Relaxed structures from a DFT study of In at the coincidence interface of Cu(111) with N-terminated TiN(111)

They can include metastable forms and reference structures, such as a clean host or a free molecule. Learned potentials proposed many of the starting structures, and made any amorphous part.

A periodic cell (Cu83InN36Ti27), relaxed in r2SCAN with the first 30 atoms held:
147
Lattice="7.5849 4.3791 0 -7.5849 4.3791 0 0 0 22.9093" pbc="T T T"
Ti -0.851 1.461 18.439
Ti -3.37 2.925 18.439
Ti 1.687 2.925 18.439
Ti -5.907 4.39 18.439
Ti -0.851 4.391 18.439
Ti 4.206 4.391 18.439
Ti -3.379 5.839 18.439
Ti 1.677 5.84 18.439
Ti -0.841 7.304 18.439
N -5.062 2.926 19.383
N -0.005 2.925 19.383
N 5.052 2.926 19.383
N -0.005 0.006 19.515
N -2.533 1.466 19.525
N 2.523 1.466 19.525
N -2.533 4.385 19.515
N 2.523 4.385 19.515
N -0.005 5.845 19.525
Cu -1.255 0.756 21.129
Cu -2.557 2.927 21.129
Cu 2.499 2.927 21.129
Cu -6.315 5.093 21.129
Cu -3.784 5.135 21.129
Cu -1.259 5.093 21.129
Cu 1.273 5.135 21.129
Cu 3.798 5.093 21.129
Cu -0.029 7.306 21.129
Cu -5.062 2.926 21.278
Cu -0.005 2.925 21.278
Cu 5.052 2.926 21.278
Cu -0.006 0.005 0.262
Cu -1.285 2.195 0.309
Cu 1.263 2.184 0.306
Cu 3.773 2.194 0.305
Cu -5.057 4.395 0.306
Cu -2.536 4.384 0.262
Cu -0.002 4.396 0.309
Cu 2.522 4.383 0.262
Cu 5.058 4.396 0.309
Cu -1.263 6.564 0.309
Cu 1.245 6.571 0.309
Cu 3.791 6.561 0.309
Cu -0.009 1.463 2.349
Cu -6.329 3.655 2.349
Cu -3.796 3.654 2.349
Cu 1.259 3.655 2.349
Cu 3.785 3.657 2.349
Cu -2.536 5.842 2.349
Cu -2.535 1.465 2.372
Cu 2.521 1.465 2.357
Cu -1.28 3.661 2.353
Cu 6.324 3.659 2.353
Cu -0.007 5.844 2.372
Cu 2.52 5.832 2.353
Cu -1.265 0.742 4.417
Cu 1.256 0.735 4.397
Cu -2.544 2.927 4.417
Cu -0.022 2.934 4.399
Cu 2.522 2.926 4.397
Cu 5.065 2.934 4.399
Cu -3.799 5.114 4.397
Cu -1.277 5.121 4.417
Cu 1.255 5.106 4.417
Cu 3.788 5.107 4.417
Cu 0.002 7.306 4.417
Cu 2.522 7.287 4.399
Cu 1.221 2.215 6.422
Cu 3.82 2.216 6.421
Cu -5.063 4.345 6.422
Cu -0.001 0.009 6.469
Cu -1.29 2.204 6.477
Cu -2.541 4.387 6.47
Cu -0.022 4.396 6.476
Cu 2.522 4.378 6.469
Cu 5.066 4.396 6.477
Cu -1.254 6.582 6.476
Cu 1.255 6.555 6.476
Cu 3.786 6.555 6.477
Cu -0.086 1.452 8.545
Cu -3.747 3.595 8.546
Cu -1.271 3.662 8.544
Cu 1.235 3.721 8.543
Cu 3.813 3.731 8.546
Cu 6.321 3.652 8.544
Cu -2.468 5.832 8.543
Cu 2.515 5.842 8.544
Cu 1.212 7.982 8.543
Cu -2.536 1.466 8.588
In 2.521 1.466 8.597
Cu -0.008 5.845 8.588
Cu -5.065 2.931 10.501
Cu -0.001 2.921 10.501
Cu 5.043 2.92 10.501
Cu 6.281 5.087 10.65
Cu 1.206 0.73 10.733
Cu -2.498 2.912 10.65
Cu 2.541 2.967 10.735
Cu -3.775 5.074 10.735
Cu -1.269 5.126 10.652
Cu 1.24 5.112 10.65
Cu 3.774 5.152 10.652
Cu 0 7.29 10.652
N -0.008 0.004 12.267
N -2.53 1.464 12.265
N 2.527 1.464 12.28
N -2.527 4.38 12.267
N 2.528 4.39 12.267
N -0.001 5.844 12.266
N -5.056 2.928 12.4
N 0.001 2.922 12.399
N 5.051 2.923 12.399
Ti -1.692 2.925 13.342
Ti 0.844 4.39 13.344
Ti 5.899 4.391 13.343
Ti -1.684 5.841 13.343
Ti 3.373 5.841 13.343
Ti 0.837 7.304 13.342
Ti 0.843 1.464 13.364
Ti 3.367 2.925 13.365
Ti -4.215 4.388 13.366
N -0.848 1.464 14.667
N -3.371 2.924 14.667
N 1.683 2.927 14.669
N -5.903 4.384 14.668
N -0.847 4.386 14.664
N 4.211 4.387 14.667
N -3.373 5.844 14.668
N 1.682 5.842 14.664
N -0.843 7.305 14.665
Ti -0.002 0.005 15.893
Ti -2.532 1.465 15.893
Ti 2.525 1.465 15.897
Ti -5.061 2.924 15.893
Ti -0.003 2.926 15.893
Ti 5.054 2.924 15.893
Ti -2.531 4.386 15.893
Ti 2.523 4.385 15.893
Ti -0.003 5.844 15.892
N 0.839 1.464 17.12
N -1.692 2.925 17.119
N 3.366 2.926 17.12
N -4.216 4.386 17.121
N 0.839 4.387 17.12
N 5.897 4.387 17.119
N -1.687 5.844 17.12
N 3.368 5.843 17.12
N 0.837 7.303 17.12

A periodic cell (Cu83InN36Ti27), relaxed in r2SCAN with the first 30 atoms held:
147
Lattice="7.5849 4.3791 0 -7.5849 4.3791 0 0 0 22.9093" pbc="T T T"
Ti -0.851 1.461 18.439
Ti -3.37 2.925 18.439
Ti 1.687 2.925 18.439
Ti -5.907 4.39 18.439
Ti -0.851 4.391 18.439
Ti 4.206 4.391 18.439
Ti -3.379 5.839 18.439
Ti 1.677 5.84 18.439
Ti -0.841 7.304 18.439
N -5.062 2.926 19.383
N -0.005 2.925 19.383
N 5.052 2.926 19.383
N -0.005 0.006 19.515
N -2.533 1.466 19.525
N 2.523 1.466 19.525
N -2.533 4.385 19.515
N 2.523 4.385 19.515
N -0.005 5.845 19.525
Cu -1.255 0.756 21.129
Cu -2.557 2.927 21.129
Cu 2.499 2.927 21.129
Cu -6.315 5.093 21.129
Cu -3.784 5.135 21.129
Cu -1.259 5.093 21.129
Cu 1.273 5.135 21.129
Cu 3.798 5.093 21.129
Cu -0.029 7.306 21.129
Cu -5.062 2.926 21.278
Cu -0.005 2.925 21.278
Cu 5.052 2.926 21.278
Cu -0.003 0.005 0.264
Cu -3.788 2.186 0.308
Cu -1.28 2.197 0.306
Cu 1.268 2.184 0.304
Cu 3.774 2.196 0.306
Cu -5.054 4.395 0.309
Cu -2.533 4.386 0.264
Cu 0.003 4.398 0.303
Cu 2.526 4.386 0.259
Cu 5.062 4.399 0.308
Cu -1.264 6.565 0.309
Cu 1.247 6.574 0.305
Cu 0.001 1.463 2.346
Cu -1.267 3.665 2.346
Cu 1.269 3.66 2.338
Cu 3.791 3.664 2.345
Cu 2.529 5.844 2.345
Cu -2.521 1.473 2.365
Cu 2.527 1.466 2.361
Cu -6.324 3.653 2.352
Cu -3.788 3.659 2.358
Cu 6.325 3.659 2.358
Cu -2.537 5.847 2.353
Cu -0.003 5.848 2.361
Cu -1.251 0.744 4.415
Cu -5.052 2.921 4.416
Cu -2.518 2.938 4.415
Cu 0.003 2.931 4.391
Cu 2.532 2.93 4.391
Cu 5.052 2.937 4.417
Cu -6.318 5.101 4.396
Cu -3.799 5.121 4.418
Cu -1.279 5.13 4.397
Cu 1.267 5.121 4.392
Cu 3.811 5.13 4.394
Cu -0.001 7.301 4.417
Cu 1.269 2.15 6.412
Cu -0.037 4.417 6.413
Cu 2.574 4.415 6.401
Cu -3.768 2.208 6.472
Cu -1.255 2.206 6.483
Cu 3.784 2.202 6.481
Cu -5.054 4.377 6.478
Cu -2.539 4.4 6.467
Cu 5.079 4.407 6.472
Cu -1.274 6.585 6.48
Cu 1.261 6.572 6.48
Cu 0.004 8.753 6.466
Cu -6.323 3.675 8.543
Cu -3.777 3.661 8.546
In 1.291 3.666 8.541
Cu 3.875 3.675 8.537
Cu 6.337 3.66 8.545
Cu -2.529 5.841 8.545
Cu 2.567 5.913 8.535
Cu -0.037 1.403 8.552
Cu -2.522 1.476 8.587
Cu -1.334 3.675 8.552
Cu -5.013 5.787 8.599
Cu -0.029 5.913 8.602
Cu -5.066 2.942 10.506
Cu -0.067 2.896 10.546
Cu -2.52 7.297 10.507
Cu 3.763 5.132 10.639
Cu 1.25 0.765 10.653
Cu -2.535 2.911 10.658
Cu 2.584 2.899 10.721
Cu -3.791 5.083 10.657
Cu -1.277 5.137 10.654
Cu 1.239 5.142 10.732
Cu 6.279 5.09 10.653
Cu 0.015 7.332 10.657
N -0.002 0.006 12.26
N -2.531 1.463 12.268
N 2.526 1.465 12.275
N -2.533 4.385 12.26
N 2.525 4.383 12.265
N -0.006 5.843 12.277
N -5.06 2.926 12.402
N 0 2.927 12.422
N 5.051 2.923 12.402
Ti -1.698 2.926 13.346
Ti -4.214 4.392 13.347
Ti 5.899 4.391 13.343
Ti -1.686 5.84 13.345
Ti 3.371 5.84 13.344
Ti 0.834 7.306 13.347
Ti 0.843 1.458 13.35
Ti 3.365 2.928 13.364
Ti 0.843 4.391 13.368
N -0.848 1.463 14.668
N -3.373 2.926 14.666
N 1.683 2.925 14.671
N -5.904 4.387 14.666
N -0.85 4.386 14.669
N 4.21 4.387 14.666
N -3.376 5.843 14.668
N 1.682 5.845 14.667
N -0.845 7.305 14.666
Ti -0.005 0.005 15.893
Ti -2.533 1.464 15.892
Ti 2.523 1.466 15.896
Ti -5.061 2.924 15.892
Ti -0.004 2.925 15.895
Ti 5.054 2.926 15.893
Ti -2.533 4.386 15.893
Ti 2.525 4.387 15.896
Ti -0.004 5.845 15.895
N 0.839 1.464 17.121
N -1.692 2.925 17.119
N 3.365 2.925 17.12
N -4.217 4.387 17.12
N 0.839 4.387 17.121
N 5.896 4.387 17.12
N -1.689 5.843 17.12
N 3.368 5.844 17.121
N 0.836 7.305 17.12

A periodic cell (Cu83InN36Ti27), relaxed in r2SCAN with the first 30 atoms held:
147
Lattice="7.5849 4.3791 0 -7.5849 4.3791 0 0 0 22.9093" pbc="T T T"
Ti -0.851 1.461 18.439
Ti -3.37 2.925 18.439
Ti 1.687 2.925 18.439
Ti -5.907 4.39 18.439
Ti -0.851 4.391 18.439
Ti 4.206 4.391 18.439
Ti -3.379 5.839 18.439
Ti 1.677 5.84 18.439
Ti -0.841 7.304 18.439
N -5.062 2.926 19.383
N -0.005 2.925 19.383
N 5.052 2.926 19.383
N -0.005 0.006 19.515
N -2.533 1.466 19.525
N 2.523 1.466 19.525
N -2.533 4.385 19.515
N 2.523 4.385 19.515
N -0.005 5.845 19.525
Cu -1.255 0.756 21.129
Cu -2.557 2.927 21.129
Cu 2.499 2.927 21.129
Cu -6.315 5.093 21.129
Cu -3.784 5.135 21.129
Cu -1.259 5.093 21.129
Cu 1.273 5.135 21.129
Cu 3.798 5.093 21.129
Cu -0.029 7.306 21.129
Cu -5.062 2.926 21.278
Cu -0.005 2.925 21.278
Cu 5.052 2.926 21.278
Cu -1.286 2.193 0.307
Cu 1.263 2.182 0.304
Cu 3.771 2.193 0.304
Cu -5.058 4.393 0.307
Cu -2.537 4.383 0.263
Cu -0.002 4.395 0.306
Cu 2.52 4.382 0.259
Cu 5.056 4.395 0.306
Cu 7.577 4.382 0.262
Cu -1.265 6.561 0.307
Cu 1.243 6.572 0.307
Cu 3.791 6.561 0.307
Cu -0.009 1.458 2.346
Cu 1.258 3.654 2.344
Cu 3.781 3.655 2.344
Cu -2.541 5.838 2.346
Cu 2.517 5.835 2.347
Cu 2.519 1.462 2.357
Cu -3.799 3.65 2.352
Cu -1.279 3.655 2.35
Cu 6.317 3.653 2.35
Cu -0.012 5.841 2.365
Cu 5.048 5.842 2.365
Cu 1.251 8.031 2.351
Cu -1.267 0.736 4.404
Cu 1.255 0.73 4.399
Cu -2.54 2.92 4.413
Cu -0.011 2.924 4.399
Cu 2.518 2.922 4.394
Cu 5.045 2.923 4.401
Cu -3.806 5.109 4.401
Cu -1.285 5.115 4.406
Cu 1.251 5.108 4.404
Cu 3.783 5.109 4.403
Cu -0.012 7.298 4.413
Cu 2.516 7.29 4.406
Cu 1.253 2.188 6.447
Cu 3.774 2.19 6.45
Cu -5.069 4.359 6.443
Cu -0.034 4.394 6.446
Cu 2.515 4.377 6.443
Cu 5.066 4.394 6.446
Cu -0.001 0.002 6.453
Cu -1.275 2.197 6.468
Cu -2.556 4.381 6.457
Cu -1.285 6.574 6.471
Cu 1.242 6.555 6.473
Cu 3.782 6.554 6.473
Cu -0.018 1.455 8.518
Cu -3.801 3.622 8.521
Cu -1.309 3.676 8.516
Cu 1.202 3.678 8.45
Cu 3.835 3.691 8.453
Cu 6.343 3.664 8.516
Cu -5.075 5.77 8.481
Cu -2.562 5.834 8.524
Cu 2.502 5.818 8.535
Cu 1.246 8.014 8.518
Cu -2.522 1.475 8.562
Cu -0.042 5.851 8.565
Cu -0.069 2.934 10.472
Cu -2.48 7.315 10.477
Cu 2.502 7.299 10.491
Cu -2.511 2.926 10.632
In 2.53 2.93 10.563
Cu -3.799 5.015 10.613
Cu -6.395 5.061 10.608
Cu -1.307 5.136 10.63
Cu 6.291 5.105 10.628
Cu 1.176 5.167 10.624
Cu 3.806 5.215 10.625
Cu -0.009 7.303 10.634
N 0.001 0.008 12.255
N -2.529 1.466 12.26
N 2.536 1.463 12.314
N -2.53 4.385 12.25
N 2.534 4.391 12.308
N 0 5.843 12.265
N -5.053 2.927 12.394
N 0.016 2.926 12.384
N 5.031 2.925 12.391
Ti -1.684 2.927 13.333
Ti 5.901 4.389 13.326
Ti -1.684 5.844 13.328
Ti 0.838 7.307 13.333
Ti 0.843 1.462 13.355
Ti -4.208 4.388 13.351
Ti 0.843 4.393 13.36
Ti 3.375 5.847 13.352
Ti 3.385 2.927 13.453
N -0.847 1.464 14.659
N -3.364 2.927 14.664
N 1.676 2.926 14.681
N -5.901 4.385 14.666
N -0.848 4.387 14.659
N 4.218 4.393 14.674
N -3.367 5.838 14.674
N 1.684 5.847 14.667
N -0.843 7.305 14.658
Ti -0.002 0.005 15.887
Ti 2.522 1.464 15.905
Ti -5.061 2.926 15.891
Ti 0 2.926 15.892
Ti 5.06 2.926 15.9
Ti -2.53 4.391 15.887
Ti 2.522 4.388 15.904
Ti -0.002 5.846 15.888
Ti 5.054 5.839 15.888
N 0.838 1.463 17.121
N -1.691 2.926 17.116
N 3.367 2.925 17.122
N -4.215 4.385 17.121
N 0.838 4.389 17.121
N 5.899 4.388 17.121
N -1.686 5.843 17.121
N 3.37 5.846 17.121
N 0.837 7.305 17.118

A periodic cell (Cu83InN36Ti27), relaxed in r2SCAN with the first 30 atoms held:
147
Lattice="7.5849 4.3791 0 -7.5849 4.3791 0 0 0 22.9093" pbc="T T T"
Ti -0.851 1.461 18.439
Ti -3.37 2.925 18.439
Ti 1.687 2.925 18.439
Ti -5.907 4.39 18.439
Ti -0.851 4.391 18.439
Ti 4.206 4.391 18.439
Ti -3.379 5.839 18.439
Ti 1.677 5.84 18.439
Ti -0.841 7.304 18.439
N -5.062 2.926 19.383
N -0.005 2.925 19.383
N 5.052 2.926 19.383
N -0.005 0.006 19.515
N -2.533 1.466 19.525
N 2.523 1.466 19.525
N -2.533 4.385 19.515
N 2.523 4.385 19.515
N -0.005 5.845 19.525
Cu -1.255 0.756 21.129
Cu -2.557 2.927 21.129
Cu 2.499 2.927 21.129
Cu -6.315 5.093 21.129
Cu -3.784 5.135 21.129
Cu -1.259 5.093 21.129
Cu 1.273 5.135 21.129
Cu 3.798 5.093 21.129
Cu -0.029 7.306 21.129
Cu -5.062 2.926 21.278
Cu -0.005 2.925 21.278
Cu 5.052 2.926 21.278
Cu -0.004 0.004 0.262
Cu -1.282 2.195 0.303
Cu 1.266 2.184 0.303
Cu 3.775 2.196 0.307
Cu -5.055 4.396 0.307
Cu -2.534 4.385 0.261
Cu 0.002 4.397 0.303
Cu 2.525 4.385 0.261
Cu 5.059 4.396 0.307
Cu -1.263 6.563 0.307
Cu 1.247 6.574 0.307
Cu 3.794 6.564 0.307
Cu -0.004 1.46 2.341
Cu -1.271 3.66 2.341
Cu 1.267 3.658 2.341
Cu -2.529 1.468 2.359
Cu 2.523 1.467 2.359
Cu -6.327 3.655 2.352
Cu -3.794 3.658 2.352
Cu 3.789 3.66 2.351
Cu 6.322 3.654 2.351
Cu -2.536 5.842 2.352
Cu -0.003 5.843 2.359
Cu 2.526 5.842 2.351
Cu -1.261 0.735 4.398
Cu 1.26 0.735 4.399
Cu -5.058 2.927 4.417
Cu -2.529 2.931 4.399
Cu -0.001 2.927 4.387
Cu 2.527 2.931 4.398
Cu 5.055 2.927 4.417
Cu -3.806 5.123 4.406
Cu -1.269 5.114 4.398
Cu 1.266 5.115 4.399
Cu 3.803 5.124 4.404
Cu -0.001 7.292 4.406
Cu -1.266 2.198 6.444
Cu 1.264 2.196 6.443
Cu -2.56 4.403 6.428
Cu 0.001 4.388 6.443
Cu 2.558 4.405 6.427
Cu 0 8.731 6.428
Cu -3.779 2.207 6.475
Cu 3.775 2.209 6.474
Cu -5.072 4.394 6.475
Cu 5.075 4.396 6.473
Cu -1.268 6.556 6.473
Cu 1.264 6.559 6.476
Cu -0.005 1.369 8.423
Cu -1.346 3.713 8.423
Cu 1.355 3.703 8.423
Cu -3.808 3.674 8.53
Cu 3.821 3.689 8.524
Cu -2.568 5.855 8.524
Cu 2.551 5.854 8.53
Cu -1.249 7.998 8.523
Cu 1.26 8.015 8.531
Cu -2.515 1.479 8.575
Cu 2.514 1.473 8.576
Cu 0.005 5.832 8.576
In 0.001 2.928 10.401
Cu -5.056 2.928 10.494
Cu 5.057 2.928 10.491
Cu -2.577 2.935 10.646
Cu 2.621 2.938 10.615
Cu 6.286 5.032 10.614
Cu -6.301 5.071 10.648
Cu -3.816 5.105 10.642
Cu 3.796 5.145 10.642
Cu -1.318 5.192 10.616
Cu 1.297 5.156 10.647
Cu 0.023 7.291 10.642
N -0.001 0.012 12.258
N -2.526 1.472 12.265
N 2.518 1.466 12.266
N -2.526 4.381 12.258
N 2.52 4.383 12.258
N 0.001 5.838 12.265
N -5.059 2.925 12.394
N 5.054 2.925 12.391
N -0.002 2.926 12.488
Ti 3.361 2.927 13.336
Ti -4.213 4.392 13.34
Ti 5.9 4.393 13.336
Ti -1.684 5.84 13.336
Ti 3.371 5.84 13.34
Ti 0.834 7.306 13.34
Ti 0.853 1.445 13.383
Ti -1.713 2.926 13.383
Ti 0.853 4.409 13.383
N -0.85 1.46 14.676
N -3.378 2.926 14.668
N 1.689 2.926 14.677
N -5.901 4.383 14.667
N -0.85 4.391 14.676
N 4.209 4.387 14.662
N -3.375 5.843 14.662
N 1.684 5.848 14.668
N -0.844 7.305 14.662
Ti -0.006 0.005 15.895
Ti -2.532 1.463 15.895
Ti 2.527 1.467 15.895
Ti -5.06 2.926 15.888
Ti -0.004 2.926 15.902
Ti 5.053 2.925 15.886
Ti -2.532 4.388 15.895
Ti 2.528 4.385 15.895
Ti -0.006 5.846 15.895
N 0.84 1.463 17.121
N -1.693 2.925 17.12
N 3.366 2.925 17.119
N -4.216 4.388 17.121
N 0.84 4.388 17.121
N 5.895 4.386 17.119
N -1.689 5.845 17.12
N 3.368 5.843 17.121
N 0.836 7.305 17.121

A slab (Cu84InN36Ti27), relaxed in r2SCAN with the first 30 atoms held:
148
Lattice="7.5849 4.3791 0 -7.5849 4.3791 0 0 0 34.14" pbc="T T F"
Ti -0.851 1.46 12.562
Ti -3.37 2.925 12.562
Ti 1.687 2.925 12.562
Ti -5.908 4.39 12.562
Ti -0.851 4.39 12.562
Ti 4.206 4.39 12.562
Ti -3.38 5.839 12.562
Ti 1.677 5.839 12.562
Ti -0.842 7.304 12.562
N -5.062 2.925 13.506
N -0.005 2.925 13.506
N 5.052 2.925 13.506
N -0.005 0.006 13.638
N -2.534 1.465 13.649
N 2.523 1.465 13.649
N -2.534 4.385 13.638
N 2.523 4.385 13.638
N -0.005 5.844 13.649
Cu -1.256 0.756 15.253
Cu -2.558 2.927 15.253
Cu 2.499 2.927 15.253
Cu -6.316 5.093 15.253
Cu -3.784 5.134 15.253
Cu -1.259 5.093 15.253
Cu 1.273 5.135 15.253
Cu 3.798 5.093 15.253
Cu -0.029 7.306 15.253
Cu -5.062 2.925 15.401
Cu -0.005 2.925 15.401
Cu 5.052 2.925 15.401
In -0.849 1.465 4.548
N -0.023 0.036 6.471
N -2.498 1.465 6.471
N 2.509 1.465 6.511
N -5.063 2.923 6.49
N -0.023 2.895 6.471
N 5.058 2.937 6.511
N -2.527 4.373 6.511
N 2.522 4.387 6.489
N -0.003 5.845 6.489
Ti 3.365 2.926 7.325
Ti -4.219 4.384 7.326
Ti 0.837 4.384 7.306
Ti -1.69 5.845 7.326
Ti 3.367 5.845 7.306
Ti 0.837 7.305 7.306
Ti 0.854 1.465 7.382
Ti -1.699 2.939 7.382
Ti 5.886 4.371 7.382
N -0.849 1.465 8.845
N -3.374 2.922 8.825
N 1.678 2.926 8.825
N -5.909 4.384 8.825
N -0.846 4.383 8.825
N 4.209 4.389 8.825
N -3.377 5.844 8.831
N 1.68 5.844 8.81
N -0.844 7.307 8.825
Ti -0.004 0.003 10.011
Ti -2.535 1.464 10.012
Ti 2.527 1.464 10.005
Ti -5.061 2.924 9.995
Ti -0.004 2.925 10.013
Ti 5.05 2.921 10.006
Ti -2.535 4.387 10.004
Ti 2.524 4.384 9.993
Ti -0.004 5.844 9.993
N 0.839 1.465 11.24
N -1.691 2.925 11.239
N 3.366 2.925 11.236
N -4.22 4.383 11.236
N 0.839 4.386 11.235
N 5.894 4.383 11.239
N -1.689 5.844 11.236
N 3.364 5.844 11.235
N 0.84 7.301 11.234
Cu -0.005 0.006 17.307
Cu -2.533 4.386 17.307
Cu 2.523 4.386 17.307
Cu -1.282 2.197 17.353
Cu 1.265 2.185 17.354
Cu 3.775 2.197 17.353
Cu -5.054 4.397 17.353
Cu 0.002 4.397 17.353
Cu 5.059 4.397 17.353
Cu -1.263 6.564 17.354
Cu 1.247 6.576 17.354
Cu 3.793 6.564 17.354
Cu -2.534 1.467 19.422
Cu -0.007 1.462 19.408
Cu 2.523 1.467 19.422
Cu -6.329 3.66 19.407
Cu -3.793 3.658 19.408
Cu -1.272 3.66 19.407
Cu 1.264 3.658 19.408
Cu 3.784 3.66 19.407
Cu 6.32 3.658 19.408
Cu -2.535 5.841 19.408
Cu -0.006 5.846 19.423
Cu 2.522 5.841 19.408
Cu -1.267 0.738 21.479
Cu 1.259 0.738 21.48
Cu -5.06 2.929 21.471
Cu -2.532 2.929 21.479
Cu -0.003 2.929 21.471
Cu 2.525 2.929 21.479
Cu 5.053 2.929 21.471
Cu -3.795 5.118 21.479
Cu -1.269 5.117 21.48
Cu 1.261 5.118 21.479
Cu 3.788 5.117 21.48
Cu -0.003 7.308 21.479
Cu -0.004 0.009 23.543
Cu -3.797 2.199 23.542
Cu -1.267 2.2 23.542
Cu 1.26 2.199 23.542
Cu 3.789 2.2 23.542
Cu -5.06 4.388 23.542
Cu -2.532 4.388 23.543
Cu -0.004 4.388 23.542
Cu 2.524 4.388 23.543
Cu 5.053 4.388 23.542
Cu -1.268 6.579 23.542
Cu 1.261 6.579 23.542
Cu -2.529 1.472 25.601
Cu -0.001 1.471 25.602
Cu 2.527 1.472 25.601
Cu -6.322 3.661 25.602
Cu -3.794 3.661 25.602
Cu -1.265 3.661 25.602
Cu 1.263 3.661 25.602
Cu 3.791 3.661 25.602
Cu 6.32 3.661 25.602
Cu -2.529 5.85 25.602
Cu -0.001 5.851 25.601
Cu 2.527 5.85 25.602
Cu -1.267 0.741 27.643
Cu 1.262 0.741 27.643
Cu -5.059 2.931 27.643
Cu -2.531 2.931 27.643
Cu -0.002 2.931 27.643
Cu 2.526 2.931 27.643
Cu 5.054 2.931 27.643
Cu -3.795 5.12 27.643
Cu -1.267 5.12 27.643
Cu 1.261 5.12 27.643
Cu 3.79 5.12 27.643
Cu -0.003 7.31 27.643

A slab (Cu84InN36Ti27), relaxed in r2SCAN with the first 30 atoms held:
148
Lattice="7.5849 4.3791 0 -7.5849 4.3791 0 0 0 34.14" pbc="T T F"
Ti -0.851 1.46 12.562
Ti -3.37 2.925 12.562
Ti 1.687 2.925 12.562
Ti -5.908 4.39 12.562
Ti -0.851 4.39 12.562
Ti 4.206 4.39 12.562
Ti -3.38 5.839 12.562
Ti 1.677 5.839 12.562
Ti -0.842 7.304 12.562
N -5.062 2.925 13.506
N -0.005 2.925 13.506
N 5.052 2.925 13.506
N -0.005 0.006 13.638
N -2.534 1.465 13.649
N 2.523 1.465 13.649
N -2.534 4.385 13.638
N 2.523 4.385 13.638
N -0.005 5.844 13.649
Cu -1.256 0.756 15.253
Cu -2.558 2.927 15.253
Cu 2.499 2.927 15.253
Cu -6.316 5.093 15.253
Cu -3.784 5.134 15.253
Cu -1.259 5.093 15.253
Cu 1.273 5.135 15.253
Cu 3.798 5.093 15.253
Cu -0.029 7.306 15.253
Cu -5.062 2.925 15.401
Cu -0.005 2.925 15.401
Cu 5.052 2.925 15.401
In -4.209 4.372 4.491
N 0.002 0.005 6.487
N -2.537 1.471 6.487
N -0.008 2.92 6.492
N 5.048 2.919 6.487
N -5.036 2.968 6.487
N -2.584 4.384 6.487
N 2.528 4.384 6.492
N -5.036 5.8 6.487
N -0.007 5.848 6.492
Ti 0.836 1.464 7.317
Ti -1.69 2.922 7.318
Ti 3.368 2.926 7.317
Ti 0.838 4.384 7.315
Ti 5.894 4.384 7.313
Ti -1.69 5.846 7.317
Ti 3.368 5.842 7.318
Ti 0.836 7.304 7.317
Ti -4.219 4.384 7.485
N -0.848 1.464 8.818
N -3.374 2.923 8.839
N 1.684 2.921 8.822
N -5.907 4.385 8.839
N -0.853 4.385 8.822
N 4.208 4.385 8.818
N -3.376 5.845 8.839
N 1.682 5.847 8.822
N -0.846 7.304 8.817
Ti -0.004 0.004 9.996
Ti -2.533 1.465 9.997
Ti 2.519 1.472 10.019
Ti -0.003 2.926 9.994
Ti 5.051 2.923 9.998
Ti -2.524 4.384 10.019
Ti 2.522 4.384 9.992
Ti -0.003 5.841 9.992
Ti 2.52 7.295 10.019
N 0.835 1.465 11.237
N -1.688 2.921 11.237
N 3.368 2.927 11.237
N -4.219 4.384 11.242
N 0.838 4.384 11.232
N 5.894 4.384 11.233
N -1.688 5.846 11.237
N 3.367 5.841 11.237
N 0.835 7.303 11.237
Cu -0.005 0.007 17.307
Cu -2.533 4.386 17.307
Cu 2.524 4.386 17.307
Cu -1.281 2.197 17.353
Cu 1.265 2.186 17.353
Cu 3.775 2.197 17.353
Cu -5.054 4.397 17.353
Cu 0.003 4.397 17.353
Cu 5.059 4.397 17.353
Cu -1.263 6.565 17.354
Cu 1.247 6.576 17.353
Cu 3.793 6.565 17.353
Cu -2.533 1.468 19.422
Cu -0.006 1.463 19.407
Cu 2.523 1.468 19.422
Cu -6.329 3.66 19.407
Cu -3.792 3.659 19.407
Cu -1.272 3.66 19.407
Cu 1.264 3.659 19.407
Cu 3.785 3.66 19.407
Cu 6.321 3.659 19.407
Cu -2.534 5.842 19.407
Cu -0.005 5.847 19.422
Cu 2.522 5.842 19.407
Cu -1.266 0.739 21.479
Cu 1.26 0.739 21.479
Cu -5.059 2.929 21.47
Cu -2.531 2.93 21.478
Cu -0.003 2.93 21.47
Cu 2.526 2.93 21.478
Cu 5.054 2.929 21.47
Cu -3.795 5.118 21.479
Cu -1.268 5.118 21.479
Cu 1.262 5.118 21.479
Cu 3.788 5.118 21.479
Cu -0.003 7.309 21.478
Cu -0.003 0.01 23.543
Cu -3.796 2.2 23.541
Cu -1.266 2.201 23.541
Cu 1.261 2.2 23.541
Cu 3.79 2.201 23.541
Cu -5.059 4.389 23.541
Cu -2.532 4.389 23.543
Cu -0.003 4.389 23.541
Cu 2.525 4.389 23.543
Cu 5.054 4.389 23.541
Cu -1.268 6.58 23.541
Cu 1.262 6.58 23.541
Cu -2.528 1.473 25.6
Cu 0 1.472 25.601
Cu 2.528 1.473 25.6
Cu -6.321 3.662 25.601
Cu -3.793 3.662 25.601
Cu -1.264 3.662 25.601
Cu 1.264 3.662 25.601
Cu 3.792 3.662 25.601
Cu 6.321 3.662 25.601
Cu -2.528 5.851 25.601
Cu 0 5.852 25.6
Cu 2.528 5.851 25.601
Cu -1.266 0.742 27.641
Cu 1.262 0.742 27.641
Cu -5.058 2.932 27.642
Cu -2.53 2.932 27.642
Cu -0.001 2.932 27.642
Cu 2.527 2.932 27.642
Cu 5.055 2.932 27.642
Cu -3.794 5.121 27.641
Cu -1.266 5.121 27.641
Cu 1.262 5.121 27.641
Cu 3.791 5.121 27.641
Cu -0.002 7.311 27.641
